Relaxed surfaces of V5AsB2 (I4/mcm)

Miller indices refer to the conventional cell with roughly a = 5.7 Å, c = 10.7 Å. A slab's termination, or an adsorbate's site, needn't be the most stable one. Unless it was free, the lattice is the bulk crystal's, which may come from another functional.

A (001) slab (4 As, 8 B and 20 V atoms), relaxed in PBEsol with the first 16 atoms held:
32
Lattice="5.7425 0 0 0 5.7425 0 0 0 24.045" pbc="T T F"
V 0 0 9.955
B 2.202 0.669 9.955
B 5.073 2.202 9.955
V 2.871 2.871 9.955
B 0.669 3.54 9.955
B 3.54 5.073 9.955
V 3.834 0.963 11.414
V 0.963 1.908 11.414
V 4.78 3.834 11.414
V 1.908 4.78 11.414
As 0 0 12.631
As 2.871 2.871 12.631
V 1.908 0.963 13.848
V 4.78 1.908 13.848
V 0.963 3.834 13.848
V 3.834 4.78 13.848
As 0 0 7.288
As 2.871 2.871 7.288
V 3.895 1.024 8.546
V 1.024 1.847 8.546
V 4.718 3.895 8.546
V 1.847 4.718 8.546
V 0 0 15.322
B 3.527 0.655 15.322
B 0.655 2.216 15.322
V 2.871 2.871 15.322
B 5.087 3.527 15.322
B 2.216 5.087 15.322
V 1.862 1.009 16.71
V 4.733 1.862 16.71
V 1.009 3.88 16.71
V 3.88 4.733 16.71

A (001) slab (4 As, 8 B and 20 V atoms), relaxed in PBEsol:
32
Lattice="5.7425 0 0 0 5.7425 0 0 0 25.262" pbc="T T F"
As 0 0 7.301
V 1.87 1.037 8.551
V 4.706 1.87 8.551
V 1.037 3.873 8.551
V 3.873 4.706 8.551
V 0 0 9.936
B 3.529 0.65 9.938
B 0.65 2.213 9.938
B 5.092 3.529 9.938
B 2.213 5.092 9.938
V 2.871 2.871 9.955
V 1.901 0.974 11.404
V 4.769 1.901 11.404
V 0.974 3.841 11.404
V 3.841 4.769 11.404
As 0 0 12.625
As 2.871 2.871 12.637
V 3.845 0.97 13.858
V 0.97 1.898 13.858
V 4.773 3.845 13.858
V 1.898 4.773 13.858
V 0 0 15.307
B 2.221 0.658 15.324
B 5.085 2.221 15.324
V 2.871 2.871 15.326
B 0.658 3.522 15.324
B 3.522 5.085 15.324
V 3.908 1.001 16.711
V 1.001 1.834 16.711
V 4.741 3.908 16.711
V 1.834 4.741 16.711
As 2.871 2.871 17.961

A (105) slab (12 As, 24 B and 60 V atoms), relaxed in PBEsol with the first 37 atoms held:
96
Lattice="5.7425 0 0 -2.8713 15.3211 0 0 0 27.6516" pbc="T T F"
V -0.963 8.69 11.621
B -0.669 13.051 11.552
As 0 4.672 11.82
V 4.78 0.654 12.019
B 2.202 11.615 12.088
V 0.963 6.885 12.294
V 0 10.987 12.322
V -0.963 15.09 12.349
V 3.834 5.999 12.624
B 3.54 10.36 12.555
As 2.871 1.982 12.823
V 0.963 13.285 13.022
B 0.669 8.924 13.091
V 1.908 4.195 13.297
V 2.871 8.297 13.324
V -1.908 12.399 13.352
V 4.78 3.309 13.627
B -0.669 7.67 13.558
As 2.871 14.612 13.826
V 1.908 10.595 14.025
B 2.202 6.234 14.093
V 0.963 1.504 14.3
V 0 5.607 14.327
V -0.963 9.709 14.355
V 3.834 0.619 14.63
B 3.54 4.98 14.561
As 0 11.922 14.829
V 0.963 7.904 15.027
B 0.669 3.543 15.096
V 2.871 2.916 15.33
V -0.963 14.135 15.302
V 3.834 7.018 15.358
B 5.073 2.289 15.564
V 1.908 13.249 15.633
As 2.871 9.231 15.831
V 1.908 5.214 16.03
B 2.202 0.853 16.099
V 4.637 4.856 7.458
V 1.922 4.159 7.735
B -0.678 6.89 8.132
V 2.86 6.324 8.278
V 3.851 2.309 8.393
B 0.622 5.781 8.492
V 1.019 1.518 8.676
As 2.883 12.785 8.819
V 4.052 8.506 9.045
B 3.514 4.33 9.171
V -0.006 3.712 9.316
V 1.842 14.957 9.344
V 0.778 7.736 9.477
B 2.205 3.112 9.599
As 0.076 10.107 9.666
V -1.001 14.185 9.652
B 5.089 1.667 10.092
V -1 5.982 10.068
V 2.867 1.056 10.322
V 1.024 12.258 10.348
V 1.889 5.156 10.361
B 0.651 0.44 10.539
V -1.845 11.424 10.621
As 2.841 7.378 10.794
V 3.844 3.334 11.052
B 0.654 14.298 11.085
V 1.87 9.569 11.325
V 2.874 13.694 11.312
V 0.958 2.46 11.371
V 0 0.216 16.327
V 4.742 4.332 16.326
V -1.908 11.44 16.292
V 0.976 10.565 16.604
B 0.647 14.933 16.571
As -0.03 6.521 16.853
V 1.029 2.485 17.023
B -2.221 13.458 17.128
V 3.893 1.654 17.288
V -0.981 8.737 17.284
V -0.003 12.843 17.336
V 1.874 7.904 17.576
B 2.215 12.239 17.568
As 2.949 3.788 17.986
V -1.033 15.068 18.019
B -0.658 10.773 18.062
V 3.656 6.148 18.164
V 2.87 10.159 18.328
V 1.837 14.301 18.312
B 0.645 9.542 18.481
V 1.17 5.373 18.594
As 0.002 1.156 18.831
V -1.865 12.339 19
B 3.496 8.092 19.148
V 1.01 11.548 19.285
V -0.01 7.557 19.372
B 2.191 6.985 19.505
As -0.007 13.734 19.832
V -0.964 9.7 19.905
V 1.774 9.006 20.191
